Relaxed structures from a DFT study of Si on C's site near the interface of SiO2 on 4H-SiC(11-20)

They can include metastable forms and reference structures, such as a clean host or a free molecule. Learned potentials proposed many of the starting structures, and made any amorphous part.

A periodic cell (C79H4O57Si107, charge -2), relaxed in r2SCAN:
247
Lattice="10.6618 0 0 0 10.0772 0 0.455 0.5969 26.1351" pbc="T T T"
Si 0.984 9.734 0.293
Si 3.06 0.244 0.515
C 8.154 2.102 0.524
C 2.96 2.181 0.583
C 6.442 9.54 0.619
Si 8.161 0.183 0.727
Si 4.621 5.205 0.74
C 4.593 7.071 0.668
C 10.058 7.186 0.699
Si 6.367 7.643 0.675
Si 1.119 2.643 0.815
Si 6.375 2.719 0.789
C 0.971 4.526 0.785
C 6.376 4.59 0.83
Si 9.945 5.331 0.801
Si 1.22 7.599 0.825
Si 5.489 0.15 2.168
Si 3.766 2.71 2.206
Si 9.058 2.751 2.158
C 7.294 7.124 2.222
Si 3.744 7.742 2.243
Si 9.075 7.782 2.224
C 3.722 9.636 2.164
Si 0.093 0.246 2.266
C 5.516 2.045 2.279
C 0.155 2.12 2.294
C 3.728 4.58 2.254
C 9.052 4.632 2.284
Si 1.947 5.174 2.306
Si 7.281 5.244 2.321
C 9.003 9.662 2.269
C 2.004 7.034 2.359
Si 2.818 0.186 3.709
C 2.835 2.082 3.739
C 8.175 2.1 3.736
Si 8.135 0.205 3.792
Si 1.052 2.712 3.818
Si 6.396 2.701 3.798
C 1.049 4.586 3.834
C 6.383 4.594 3.822
Si 4.611 5.235 3.793
Si 9.94 5.233 3.816
C 4.628 7.129 3.775
C 9.935 7.129 3.777
Si 1.056 7.748 3.809
Si 6.395 7.762 3.762
C 1.042 9.634 3.758
C 6.371 9.638 3.751
Si 0.163 0.178 5.312
Si 5.483 0.192 5.298
C 0.168 2.074 5.34
C 5.499 2.084 5.326
Si 3.721 2.705 5.297
Si 9.056 2.71 5.304
C 3.72 4.597 5.322
C 9.048 4.599 5.342
Si 1.946 5.236 5.346
Si 7.271 5.234 5.342
C 1.937 7.127 5.342
C 7.269 7.128 5.312
Si 3.712 7.759 5.301
Si 9.045 7.759 5.315
C 3.703 9.643 5.284
C 9.042 9.644 5.315
Si 2.826 0.19 6.838
Si 8.152 0.187 6.846
C 2.829 2.085 6.841
C 8.158 2.084 6.849
C 4.598 7.128 6.84
Si 6.378 7.755 6.845
C 6.373 9.639 6.842
Si 1.053 2.709 6.871
Si 6.38 2.708 6.864
C 1.055 4.599 6.878
C 6.38 4.598 6.875
Si 4.605 5.233 6.856
Si 9.94 5.233 6.868
C 9.929 7.128 6.857
Si 1.045 7.756 6.862
C 1.046 9.639 6.864
Si 0.155 0.195 8.402
C 0.158 2.087 8.416
C 5.489 2.081 8.404
Si 3.711 2.706 8.382
Si 9.044 2.711 8.392
C 3.716 4.596 8.398
C 9.05 4.6 8.401
Si 1.94 5.232 8.407
Si 7.273 5.232 8.402
C 1.933 7.126 8.401
C 7.264 7.125 8.384
Si 3.711 7.753 8.376
Si 9.039 7.754 8.387
C 3.707 9.637 8.383
C 9.037 9.641 8.396
Si 5.483 10.262 8.38
C 2.815 2.076 9.915
C 8.148 2.086 9.937
Si 6.372 2.708 9.942
C 6.388 4.596 9.942
Si 4.609 5.226 9.929
Si 9.938 5.233 9.928
C 4.604 7.119 9.904
C 9.937 7.126 9.927
Si 1.05 7.755 9.933
Si 6.379 7.753 9.912
C 1.036 9.643 9.945
C 6.366 9.64 9.933
Si 2.814 10.257 9.92
Si 8.149 10.268 9.929
Si 1.042 2.71 9.956
C 1.052 4.597 9.953
Si 3.695 2.699 11.44
C 7.293 7.124 11.443
Si 3.717 7.738 11.424
C 5.471 2.087 11.492
C 10.798 2.099 11.523
Si 9.028 2.71 11.473
C 3.719 4.583 11.468
C 9.056 4.599 11.469
Si 1.951 5.232 11.483
Si 7.278 5.23 11.466
C 1.941 7.124 11.467
Si 9.063 7.76 11.462
C 3.696 9.625 11.472
C 9.027 9.644 11.471
Si 5.463 10.272 11.47
Si 10.803 10.277 11.477
C 2.757 2.055 12.925
C 4.664 7.059 12.901
Si 6.404 7.762 12.947
C 8.106 2.064 13.013
Si 6.35 2.705 13.047
C 6.397 4.589 13.03
Si 4.616 5.183 13.004
Si 9.968 5.249 12.979
C 9.964 7.132 13.014
Si 1.084 7.766 13.01
C 1.017 9.64 13.025
C 6.331 9.647 13.005
Si 8.106 10.241 13.002
Si 2.786 10.254 13.003
Si 1.039 2.745 13.069
C 1.1 4.642 13.062
Si 3.586 2.614 14.444
Si 3.865 7.704 14.389
Si 8.994 2.749 14.456
C 9.053 4.63 14.496
Si 7.298 5.316 14.505
C 2.085 7.228 14.535
C 7.274 7.175 14.501
Si 9.033 7.722 14.532
C 3.733 9.545 14.496
C 9.008 9.578 14.492
Si 10.719 10.236 14.522
C 5.372 2.056 14.571
C 10.74 2.056 14.6
C 3.742 4.518 14.595
Si 2.009 5.346 14.6
Si 5.463 10.242 14.578
H 8.521 9.954 15.399
H 2.892 2.113 15.646
O 4.761 7.271 15.729
O 0.98 5.08 15.838
O 3.088 9.48 15.843
O 6.203 9.48 15.847
O 5.489 2.712 15.896
O 6.444 5.028 15.876
Si 10.033 5.333 15.923
O 9.709 6.942 15.869
Si 6.294 7.833 15.946
O 0.584 9.495 15.886
O 0.369 2.445 16.014
O 8.479 2.359 15.991
Si 4.997 4.3 15.988
Si 1.799 8.425 15.959
Si 9.718 2.823 16.957
O 9.633 4.443 17.239
O 1.655 7.608 17.341
O 4.334 4.616 17.422
O 6.925 7.481 17.403
O 9.732 2.078 18.362
Si 1.701 7.766 18.938
Si 7.117 8.119 18.88
Si 4.525 4.248 18.972
O 8.562 8.864 18.964
O 5.814 9.06 19.118
O 3.276 8.001 19.243
O 3.996 2.768 19.266
O 6.097 4.29 19.322
O 0.591 8.877 19.357
O 3.658 10.397 19.654
O 1.359 6.427 19.793
Si 9.321 2.08 19.919
O 3.701 5.265 19.894
Si 4.38 8.997 19.862
Si 9.791 9.164 19.999
O 7.762 2.423 20.106
O 7.11 7.039 20.067
Si 3.295 1.731 20.261
O 1.706 1.997 20.266
O 9.671 0.619 20.464
Si 6.872 3.666 20.601
O 10.144 3.155 20.795
Si 2.421 5.688 20.779
Si 0.983 2.962 21.343
O 7.733 4.853 21.26
O 1.7 4.403 21.416
O 9.647 8.323 21.361
O 4.613 8.607 21.411
Si 7.061 6.299 21.501
O 5.81 3.233 21.707
O 3.735 1.784 21.811
O 5.53 6.22 22.022
O 2.945 6.636 21.985
Si 4.377 7.311 22.361
Si 5.024 2.223 22.671
O 7.874 7.033 22.666
O 1.068 2.29 22.816
Si 8.864 8.291 22.775
O 5.946 0.958 22.982
O 8.019 9.619 23.087
Si 7.245 0.697 23.921
O 8.154 2.046 23.905
O 4.479 7.787 23.886
O 4.578 2.954 24.021
O 9.915 8.002 23.951
O 10.115 3.763 24.09
Si 0.935 3.14 24.186
O 2.283 4.049 24.341
O 7.638 4.56 24.429
Si 8.697 3.31 24.774
O 0.863 9.793 24.941
Si 3.715 3.74 25.133
Si 10.238 8.839 25.288
Si 4.033 8.283 25.364
O 4.071 9.921 25.402
O 6.552 10.531 25.374
O 4.394 5.172 25.499
Si 7.796 5.783 25.527
O 7.479 7.405 25.478
O 9.151 10.032 25.541
O 0.882 2.416 25.647
O 2.554 7.622 25.649
O 9.402 5.588 25.702
H 6.059 2.897 25.753
H 1.951 5.537 26.058

A periodic cell (C79H4O57Si107, charge +3, net moment 1 μB), relaxed in r2SCAN:
247
Lattice="10.6618 0 0 0 10.0772 0 0.455 0.5969 26.1351" pbc="T T T"
Si 0.876 0.042 0.106
Si 3.063 0.224 0.518
C 8.143 2.102 0.533
C 2.953 2.164 0.593
C 6.461 9.528 0.612
Si 8.145 0.202 0.735
Si 4.626 5.206 0.716
C 4.601 7.082 0.651
C 10.068 7.24 0.708
Si 6.387 7.636 0.66
Si 1.15 2.701 0.83
Si 6.37 2.732 0.772
C 0.972 4.575 0.762
C 6.38 4.603 0.803
Si 9.909 5.321 0.798
Si 1.185 7.289 0.8
Si 9.037 2.745 2.149
Si 5.505 0.172 2.18
Si 3.773 2.713 2.219
C 3.736 4.593 2.244
C 7.298 7.125 2.22
Si 3.777 7.748 2.224
C 3.719 9.645 2.159
Si 0.054 0.22 2.283
C 0.161 2.112 2.258
C 5.515 2.06 2.268
C 9.05 4.634 2.277
Si 1.974 5.171 2.323
Si 7.268 5.243 2.31
C 2.015 7.091 2.338
Si 9.056 7.795 2.26
C 8.985 9.669 2.279
Si 2.828 0.203 3.727
C 2.829 2.094 3.732
C 8.169 2.109 3.728
C 1.049 9.638 3.737
C 6.368 9.637 3.745
Si 8.125 0.216 3.802
Si 1.053 2.715 3.818
Si 6.389 2.71 3.801
C 1.049 4.599 3.817
C 6.38 4.6 3.814
Si 4.616 5.238 3.8
Si 9.935 5.238 3.821
C 4.631 7.135 3.763
C 9.942 7.137 3.775
Si 1.048 7.757 3.821
Si 6.403 7.758 3.777
Si 0.153 0.198 5.319
Si 5.477 0.196 5.301
C 0.158 2.088 5.324
C 5.491 2.088 5.318
Si 3.716 2.714 5.305
Si 9.045 2.721 5.307
C 3.715 4.606 5.317
C 9.047 4.607 5.334
Si 7.27 5.236 5.347
C 1.943 7.133 5.329
C 7.277 7.131 5.311
Si 3.721 7.76 5.309
Si 9.044 7.761 5.33
C 3.7 9.647 5.276
C 9.037 9.651 5.313
Si 1.944 5.239 5.355
Si 2.817 0.198 6.838
C 2.82 2.092 6.832
C 8.151 2.094 6.841
C 4.604 7.132 6.837
C 1.042 9.645 6.846
C 6.37 9.644 6.836
Si 8.147 0.2 6.858
Si 1.045 2.717 6.874
Si 6.374 2.716 6.866
C 1.047 4.605 6.872
C 6.377 4.604 6.869
Si 4.604 5.237 6.864
Si 9.935 5.239 6.874
C 9.936 7.133 6.854
Si 1.049 7.757 6.871
Si 6.379 7.757 6.852
Si 0.147 0.2 8.397
Si 5.479 0.195 8.386
C 0.147 2.094 8.406
C 5.479 2.09 8.397
Si 3.703 2.715 8.381
Si 9.035 2.719 8.394
C 3.711 4.603 8.393
C 9.042 4.606 8.398
Si 1.937 5.237 8.413
Si 7.268 5.238 8.404
C 1.938 7.132 8.396
C 7.269 7.131 8.383
Si 3.714 7.755 8.38
Si 9.044 7.758 8.398
C 3.703 9.642 8.374
C 9.034 9.646 8.389
C 2.803 2.086 9.904
C 8.138 2.092 9.932
Si 6.365 2.717 9.937
C 1.047 4.605 9.948
C 6.377 4.603 9.941
Si 4.603 5.235 9.931
Si 9.935 5.238 9.934
C 4.608 7.127 9.903
C 9.94 7.132 9.928
Si 1.049 7.759 9.937
Si 6.384 7.754 9.921
C 6.365 9.643 9.925
C 1.031 9.65 9.934
Si 2.808 10.271 9.92
Si 8.142 10.273 9.93
Si 1.029 2.72 9.955
Si 3.68 2.713 11.429
C 7.297 7.127 11.449
Si 3.718 7.742 11.433
C 5.454 2.088 11.483
C 10.787 2.108 11.52
Si 9.016 2.721 11.471
C 3.711 4.592 11.467
C 9.05 4.605 11.469
Si 1.943 5.242 11.485
Si 7.277 5.234 11.469
C 1.945 7.133 11.465
Si 9.069 7.76 11.471
C 3.695 9.632 11.462
C 9.025 9.648 11.464
Si 5.459 10.271 11.462
Si 10.799 10.285 11.482
C 2.753 2.065 12.914
C 4.665 7.069 12.908
C 8.087 2.066 13.021
Si 6.347 2.722 12.999
C 6.386 4.588 13.033
Si 4.611 5.192 13.005
Si 9.964 5.26 12.989
C 9.969 7.141 13.018
Si 1.086 7.776 13.017
Si 6.406 7.754 12.962
C 6.327 9.648 12.995
C 1.016 9.651 13.019
Si 8.108 10.245 13.002
Si 2.779 10.265 12.992
Si 1.023 2.76 13.069
C 1.097 4.653 13.06
Si 3.543 2.649 14.433
Si 3.881 7.699 14.413
Si 8.99 2.757 14.468
C 9.053 4.634 14.499
Si 7.307 5.313 14.514
C 7.275 7.17 14.512
C 2.096 7.251 14.538
C 3.73 9.573 14.509
C 9.004 9.58 14.486
Si 10.713 10.246 14.526
C 5.368 2.042 14.633
C 10.738 2.064 14.593
C 3.737 4.529 14.596
Si 1.997 5.365 14.609
Si 9.038 7.723 14.55
Si 5.51 10.212 14.595
H 8.519 9.963 15.393
H 2.894 2.109 15.644
O 4.766 7.269 15.746
O 0.98 5.097 15.842
O 3.083 9.519 15.807
O 5.515 2.699 15.855
O 6.444 4.99 15.874
Si 10.03 5.338 15.946
O 9.714 6.948 15.875
O 0.584 9.507 15.882
O 6.224 9.462 15.858
O 8.476 2.356 15.989
O 0.365 2.465 15.991
Si 4.973 4.334 16.002
Si 6.31 7.813 15.983
Si 1.796 8.441 15.979
Si 9.718 2.817 16.965
O 9.627 4.437 17.243
O 1.683 7.623 17.348
O 4.316 4.577 17.434
O 6.933 7.453 17.428
O 9.748 2.054 18.353
Si 7.126 8.118 18.903
Si 4.528 4.199 18.99
Si 1.717 7.739 18.958
O 8.573 8.857 18.96
O 5.812 9.055 19.111
O 4.098 2.675 19.226
O 6.095 4.321 19.338
O 3.303 7.923 19.261
O 0.611 8.855 19.373
O 3.584 10.331 19.664
O 1.355 6.398 19.803
Si 9.314 2.058 19.905
O 3.649 5.14 19.937
Si 4.379 8.966 19.854
Si 9.805 9.155 19.989
O 7.756 2.409 20.079
O 7.124 7.063 20.115
Si 3.304 1.704 20.218
O 1.733 2.07 20.204
O 9.682 0.608 20.469
Si 6.888 3.661 20.587
O 10.126 3.139 20.793
Si 2.397 5.657 20.805
Si 0.973 2.97 21.297
O 7.752 4.833 21.271
O 9.641 8.32 21.363
O 4.633 8.595 21.412
O 1.641 4.418 21.517
Si 7.085 6.278 21.517
O 5.842 3.213 21.716
O 3.719 1.782 21.784
O 2.96 6.608 22.002
O 5.557 6.202 22.064
Si 4.393 7.292 22.333
Si 5.014 2.205 22.625
O 7.911 6.981 22.715
O 1.048 2.232 22.778
Si 8.866 8.267 22.761
O 5.902 0.924 22.996
O 8.011 9.574 23.155
Si 7.207 0.673 23.897
O 8.139 2.01 23.915
O 4.481 7.792 23.879
O 4.563 2.924 24.005
O 9.947 8.027 23.951
Si 0.941 3.07 24.123
O 10.148 3.699 24.233
O 2.241 3.982 24.424
O 7.663 4.542 24.432
Si 8.669 3.265 24.773
O 0.97 9.696 25.036
Si 3.732 3.709 25.11
Si 4.097 8.323 25.327
Si 10.239 8.843 25.276
O 4.075 9.957 25.415
O 6.551 10.52 25.389
O 4.355 5.157 25.51
Si 7.8 5.798 25.481
O 7.495 7.428 25.47
O 0.95 2.239 25.65
O 2.555 7.754 25.638
O 9.273 10.11 25.582
H 6.055 2.893 25.739
O 9.415 5.676 25.67
H 1.946 5.518 26.001

A periodic cell (C79H4O57Si107), relaxed in r2SCAN:
247
Lattice="10.6618 0 0 0 10.0772 0 0.455 0.5969 26.1351" pbc="T T T"
Si 0.989 9.722 0.329
Si 3.059 0.247 0.522
C 8.143 2.098 0.535
C 2.962 2.17 0.579
C 6.443 9.528 0.639
Si 8.145 0.187 0.737
Si 4.613 5.204 0.732
C 4.596 7.077 0.669
C 10.061 7.179 0.708
Si 6.374 7.629 0.673
Si 1.107 2.633 0.803
Si 6.369 2.721 0.784
C 0.967 4.518 0.789
C 6.37 4.591 0.828
Si 9.938 5.324 0.797
Si 1.222 7.583 0.827
Si 5.491 0.161 2.194
Si 3.762 2.709 2.204
Si 9.043 2.749 2.157
C 7.295 7.121 2.232
Si 3.741 7.73 2.237
Si 9.078 7.774 2.225
C 3.717 9.64 2.178
Si 0.066 0.248 2.291
C 5.509 2.049 2.281
C 0.142 2.121 2.297
C 3.725 4.578 2.255
C 9.045 4.63 2.288
Si 1.946 5.165 2.307
Si 7.273 5.238 2.32
C 8.99 9.661 2.281
C 2.009 7.028 2.365
Si 2.818 0.195 3.726
C 2.822 2.086 3.738
C 8.161 2.099 3.74
Si 8.128 0.204 3.794
Si 1.04 2.714 3.82
Si 6.384 2.701 3.803
C 1.044 4.585 3.837
C 6.374 4.592 3.826
Si 4.605 5.228 3.795
Si 9.936 5.228 3.819
C 4.631 7.125 3.777
C 9.94 7.128 3.782
Si 1.058 7.736 3.808
Si 6.401 7.747 3.776
C 1.046 9.629 3.762
C 6.368 9.628 3.758
Si 0.155 0.184 5.32
Si 5.474 0.185 5.301
C 0.154 2.075 5.341
C 5.485 2.079 5.328
Si 3.708 2.704 5.299
Si 9.042 2.709 5.307
C 3.71 4.595 5.326
C 9.043 4.597 5.343
Si 7.267 5.226 5.348
C 1.941 7.124 5.346
C 7.276 7.121 5.32
Si 3.717 7.748 5.309
Si 9.047 7.75 5.321
C 3.698 9.637 5.287
C 9.035 9.64 5.319
Si 1.938 5.23 5.351
Si 2.814 0.187 6.839
C 2.816 2.081 6.84
C 8.146 2.083 6.85
C 4.603 7.121 6.846
C 6.367 9.634 6.844
Si 8.146 0.189 6.856
Si 1.039 2.705 6.876
Si 6.369 2.704 6.868
C 1.044 4.594 6.882
C 6.374 4.594 6.877
Si 4.599 5.225 6.863
Si 9.931 5.227 6.874
C 9.934 7.123 6.861
Si 1.048 7.746 6.873
Si 6.378 7.746 6.851
C 1.038 9.633 6.861
C 5.477 2.08 8.404
C 10.806 2.083 8.416
Si 3.699 2.703 8.384
Si 9.031 2.707 8.398
C 3.708 4.592 8.399
C 9.039 4.595 8.404
Si 1.933 5.225 8.415
Si 7.264 5.226 8.408
C 1.936 7.121 8.406
C 7.267 7.121 8.389
Si 3.712 7.743 8.381
Si 9.042 7.746 8.396
C 3.7 9.631 8.381
C 9.03 9.635 8.394
Si 5.477 10.263 8.387
Si 10.807 10.266 8.401
C 2.803 2.075 9.912
C 8.135 2.082 9.937
Si 6.36 2.704 9.95
C 6.375 4.592 9.946
Si 4.599 5.22 9.936
Si 9.932 5.225 9.936
C 4.605 7.114 9.907
C 9.937 7.121 9.931
Si 1.046 7.746 9.94
Si 6.38 7.744 9.922
C 1.027 9.638 9.942
C 6.36 9.634 9.928
Si 2.805 10.259 9.924
Si 8.137 10.263 9.931
Si 1.029 2.706 9.961
C 1.044 4.593 9.955
Si 3.682 2.696 11.445
Si 3.716 7.729 11.435
C 5.458 2.082 11.492
C 10.786 2.096 11.522
Si 9.016 2.707 11.477
C 3.709 4.578 11.471
C 9.047 4.595 11.47
Si 1.942 5.226 11.49
Si 7.27 5.223 11.477
C 1.941 7.12 11.47
C 7.292 7.12 11.45
Si 9.062 7.751 11.471
C 3.69 9.619 11.463
C 9.019 9.638 11.467
Si 5.455 10.267 11.465
Si 10.794 10.274 11.485
C 2.747 2.05 12.924
C 4.659 7.051 12.906
C 8.097 2.063 13.012
C 6.389 4.585 13.033
Si 4.607 5.174 13.015
Si 9.958 5.245 12.988
C 9.962 7.128 13.017
Si 1.081 7.758 13.021
Si 6.393 7.754 12.959
C 1.008 9.635 13.021
C 6.316 9.645 12.998
Si 2.774 10.248 12.998
Si 8.094 10.242 13.001
Si 1.03 2.74 13.073
Si 6.343 2.703 13.051
C 1.09 4.637 13.062
Si 3.576 2.608 14.449
Si 3.859 7.695 14.4
Si 8.986 2.744 14.464
C 9.043 4.624 14.498
Si 7.291 5.313 14.514
C 2.08 7.221 14.54
C 7.268 7.173 14.505
Si 9.027 7.716 14.543
C 3.727 9.537 14.489
C 8.996 9.572 14.482
Si 10.706 10.233 14.524
C 5.365 2.054 14.576
C 10.733 2.052 14.598
C 3.731 4.512 14.598
Si 1.999 5.341 14.612
Si 5.455 10.236 14.588
H 8.505 9.95 15.387
H 2.879 2.093 15.643
O 4.755 7.271 15.735
O 0.968 5.073 15.842
O 3.067 9.49 15.818
O 6.202 9.477 15.843
O 5.479 2.707 15.891
O 6.432 5.024 15.877
Si 10.022 5.326 15.936
O 9.703 6.937 15.871
O 0.569 9.483 15.878
O 8.473 2.347 15.991
O 0.361 2.444 16.004
Si 4.986 4.297 16.002
Si 6.291 7.828 15.963
Si 1.789 8.421 15.969
Si 9.712 2.811 16.963
O 9.618 4.431 17.241
O 1.652 7.611 17.349
O 4.322 4.612 17.43
O 6.924 7.478 17.412
O 9.743 2.063 18.361
Si 7.114 8.12 18.893
Si 4.516 4.241 18.983
Si 1.696 7.76 18.952
O 8.558 8.864 18.967
O 5.805 9.058 19.114
O 3.275 7.985 19.248
O 4.01 2.749 19.259
O 6.087 4.301 19.332
O 0.586 8.871 19.368
O 3.635 10.383 19.659
O 1.351 6.422 19.806
Si 9.319 2.076 19.918
O 3.682 5.241 19.913
Si 4.373 8.991 19.861
Si 9.785 9.165 20.003
O 7.76 2.424 20.084
O 7.107 7.049 20.089
Si 3.288 1.727 20.252
O 1.703 2.015 20.256
O 9.665 0.619 20.473
Si 6.874 3.662 20.595
O 10.134 3.152 20.8
Si 2.408 5.682 20.797
Si 0.975 2.963 21.34
O 7.731 4.845 21.267
O 9.627 8.331 21.371
O 4.614 8.606 21.411
O 1.681 4.407 21.452
Si 7.063 6.291 21.512
O 5.83 3.207 21.715
O 3.722 1.788 21.807
O 5.533 6.217 22.046
O 2.944 6.632 22.001
Si 4.377 7.311 22.357
Si 5.012 2.215 22.662
O 7.884 7.006 22.691
O 1.057 2.269 22.813
Si 8.854 8.281 22.781
O 5.903 0.935 23.018
O 7.989 9.588 23.14
Si 7.208 0.679 23.936
O 8.127 2.019 23.93
O 4.482 7.807 23.886
O 4.571 2.956 24.018
O 9.924 8.013 23.955
O 10.105 3.734 24.116
Si 0.922 3.104 24.183
O 2.256 4.028 24.367
O 7.628 4.545 24.438
Si 8.68 3.29 24.77
O 0.863 9.804 24.99
Si 3.704 3.736 25.119
Si 10.236 8.833 25.293
Si 4.035 8.292 25.355
O 4.065 9.939 25.422
O 6.533 10.524 25.413
O 4.376 5.167 25.506
Si 7.795 5.777 25.516
O 7.488 7.405 25.486
O 9.167 10.032 25.581
O 0.879 2.372 25.657
O 9.399 5.588 25.701
O 2.559 7.629 25.653
H 6.05 2.887 25.756
H 1.943 5.527 26.057

A periodic cell (C79H4O57Si107, charge +2), relaxed in r2SCAN:
247
Lattice="10.6618 0 0 0 10.0772 0 0.455 0.5969 26.1351" pbc="T T T"
Si 0.86 0.021 0.271
C 8.152 2.067 0.544
Si 1.073 7.465 0.489
Si 3.048 0.218 0.562
C 2.958 2.154 0.596
C 4.649 7.066 0.616
C 6.453 9.533 0.648
Si 4.62 5.195 0.703
Si 8.155 0.165 0.763
Si 1.147 2.664 0.845
Si 6.376 2.715 0.775
C 0.951 4.502 0.768
C 6.392 4.616 0.788
C 9.961 7.062 0.782
Si 6.39 7.664 0.766
Si 9.909 5.222 0.876
Si 5.495 0.18 2.213
Si 3.757 2.728 2.222
Si 9.024 2.712 2.192
C 3.713 4.614 2.228
C 1.922 7.17 2.159
Si 3.728 7.747 2.191
C 3.731 9.646 2.179
C 0.146 2.107 2.282
C 5.508 2.074 2.273
C 9.014 4.58 2.325
Si 1.935 5.229 2.258
Si 7.257 5.229 2.342
C 7.282 7.112 2.282
Si 9.055 7.752 2.316
C 8.967 9.639 2.317
Si 10.69 0.227 2.358
Si 2.818 0.204 3.743
C 2.822 2.098 3.734
C 4.587 7.133 3.747
Si 8.105 0.195 3.837
C 8.149 2.083 3.753
Si 1.048 2.733 3.824
Si 6.375 2.705 3.821
C 1.05 4.621 3.796
C 6.353 4.593 3.824
Si 4.586 5.239 3.799
Si 9.927 5.224 3.847
C 9.936 7.121 3.809
Si 1.044 7.756 3.766
Si 6.365 7.753 3.811
C 1.04 9.639 3.77
C 6.349 9.632 3.769
Si 0.147 0.196 5.343
Si 5.46 0.193 5.326
C 0.151 2.092 5.328
C 5.476 2.084 5.331
Si 3.703 2.714 5.318
Si 9.033 2.711 5.328
C 3.699 4.603 5.318
C 9.031 4.598 5.349
Si 1.931 5.242 5.349
C 1.928 7.134 5.299
C 7.257 7.125 5.327
Si 3.699 7.758 5.31
C 3.687 9.646 5.288
C 9.029 9.642 5.335
Si 7.253 5.231 5.364
Si 9.034 7.753 5.354
C 2.808 2.089 6.84
C 4.588 7.128 6.835
C 6.358 9.639 6.85
Si 2.805 0.195 6.855
Si 8.135 0.194 6.881
C 8.139 2.087 6.855
Si 1.035 2.716 6.886
Si 6.362 2.71 6.885
C 1.037 4.604 6.869
C 6.363 4.598 6.877
Si 4.589 5.233 6.872
Si 9.922 5.232 6.892
C 9.924 7.126 6.867
Si 1.036 7.752 6.865
Si 6.364 7.752 6.872
C 1.031 9.64 6.86
Si 5.467 0.192 8.406
Si 10.799 0.195 8.415
C 5.47 2.086 8.408
C 10.8 2.089 8.413
Si 3.693 2.71 8.398
Si 9.025 2.713 8.414
C 3.7 4.598 8.397
C 9.031 4.6 8.408
Si 1.926 5.232 8.42
Si 7.255 5.231 8.422
C 1.926 7.127 8.389
C 7.257 7.125 8.393
Si 3.701 7.749 8.388
Si 9.033 7.752 8.415
C 3.692 9.637 8.383
C 9.023 9.639 8.402
C 2.797 2.08 9.915
C 8.129 2.086 9.941
C 6.367 4.597 9.948
Si 4.592 5.226 9.946
Si 9.925 5.23 9.949
C 4.596 7.12 9.904
C 9.93 7.125 9.935
Si 6.371 7.749 9.935
Si 1.038 7.751 9.943
C 1.021 9.642 9.943
C 6.353 9.638 9.934
Si 2.798 10.265 9.937
Si 8.13 10.268 9.948
Si 1.024 2.712 9.971
Si 6.354 2.709 9.963
C 1.038 4.599 9.951
Si 3.708 7.734 11.443
C 5.453 2.086 11.497
C 10.782 2.1 11.523
Si 3.677 2.7 11.456
Si 9.012 2.711 11.488
C 3.702 4.582 11.473
C 9.041 4.599 11.474
Si 1.936 5.23 11.496
Si 7.264 5.227 11.488
C 1.934 7.124 11.465
C 7.285 7.124 11.453
Si 9.056 7.755 11.483
C 3.684 9.623 11.467
C 9.013 9.641 11.474
Si 5.448 10.272 11.479
Si 10.788 10.278 11.496
C 2.743 2.054 12.928
C 4.653 7.055 12.907
C 8.092 2.066 13.016
C 6.383 4.589 13.037
Si 4.602 5.178 13.024
Si 9.954 5.249 12.997
C 9.957 7.131 13.022
Si 1.075 7.762 13.025
Si 6.387 7.758 12.967
C 1.003 9.638 13.026
C 6.31 9.648 13.005
Si 8.088 10.246 13.013
Si 2.768 10.252 13.008
Si 1.026 2.744 13.08
Si 6.338 2.707 13.061
C 1.085 4.64 13.064
Si 3.855 7.698 14.405
Si 3.571 2.61 14.458
Si 8.982 2.746 14.47
C 9.039 4.626 14.505
Si 7.288 5.316 14.521
C 2.075 7.223 14.539
C 7.265 7.175 14.508
C 3.724 9.539 14.497
C 8.992 9.575 14.491
Si 10.702 10.234 14.535
C 5.361 2.057 14.585
C 10.73 2.053 14.601
C 3.726 4.516 14.605
Si 1.994 5.343 14.617
Si 9.024 7.72 14.552
Si 5.45 10.24 14.601
H 8.5 9.954 15.395
H 2.871 2.093 15.649
O 4.752 7.27 15.739
O 0.964 5.076 15.847
O 3.063 9.489 15.825
O 5.473 2.712 15.898
O 6.43 5.029 15.884
Si 10.018 5.329 15.944
O 9.698 6.939 15.88
O 0.563 9.479 15.888
O 6.198 9.476 15.852
O 8.47 2.347 15.996
O 0.362 2.448 16.005
Si 4.984 4.303 16.006
Si 6.286 7.827 15.964
Si 1.786 8.419 15.969
Si 9.714 2.813 16.961
O 9.618 4.43 17.251
O 1.664 7.596 17.347
O 4.335 4.614 17.448
O 6.926 7.475 17.416
O 9.75 2.053 18.358
Si 1.731 7.717 18.945
Si 7.134 8.126 18.882
Si 4.543 4.192 18.979
O 8.59 8.855 18.963
O 5.828 9.07 19.12
O 4.149 2.651 19.204
O 3.322 7.9 19.242
O 6.102 4.321 19.373
O 0.635 8.84 19.386
O 3.565 10.314 19.662
O 1.373 6.387 19.816
Si 4.383 8.958 19.833
Si 9.328 2.051 19.905
O 3.648 5.084 19.967
Si 9.827 9.151 19.979
O 7.77 2.396 20.101
O 7.145 7.07 20.103
Si 3.326 1.704 20.189
O 1.762 2.102 20.181
O 9.703 0.599 20.472
Si 6.904 3.65 20.603
O 10.141 3.121 20.809
Si 2.406 5.64 20.82
Si 0.993 2.961 21.298
O 7.775 4.832 21.271
O 9.665 8.321 21.367
O 4.637 8.587 21.393
Si 7.094 6.272 21.492
O 1.633 4.418 21.55
O 3.743 1.783 21.757
O 5.893 3.194 21.764
O 5.566 6.187 22.033
O 2.977 6.598 22.011
Si 4.412 7.286 22.317
Si 5.02 2.187 22.628
O 7.902 6.978 22.712
Si 8.879 8.252 22.745
O 1.086 2.181 22.761
O 5.883 0.886 23.009
O 8.003 9.534 23.194
Si 7.175 0.631 23.921
O 4.564 7.804 23.852
O 8.119 1.954 23.962
O 4.555 2.886 24.014
O 9.929 7.983 23.973
Si 0.955 2.984 24.126
O 10.154 3.602 24.204
O 2.231 3.921 24.441
O 7.688 4.508 24.428
Si 8.687 3.212 24.788
Si 3.73 3.682 25.121
Si 4.072 8.247 25.305
O 6.512 10.445 25.409
O 4.387 5.122 25.491
Si 7.876 5.724 25.503
Si 9.558 8.37 25.472
O 3.967 9.882 25.457
O 0.936 2.131 25.637
O 2.638 7.465 25.579
O 7.856 7.533 25.597
O 1.123 9.345 25.559
O 9.273 9.969 25.641
H 6.069 2.879 25.736
O 9.467 5.525 25.691
H 1.876 5.488 26
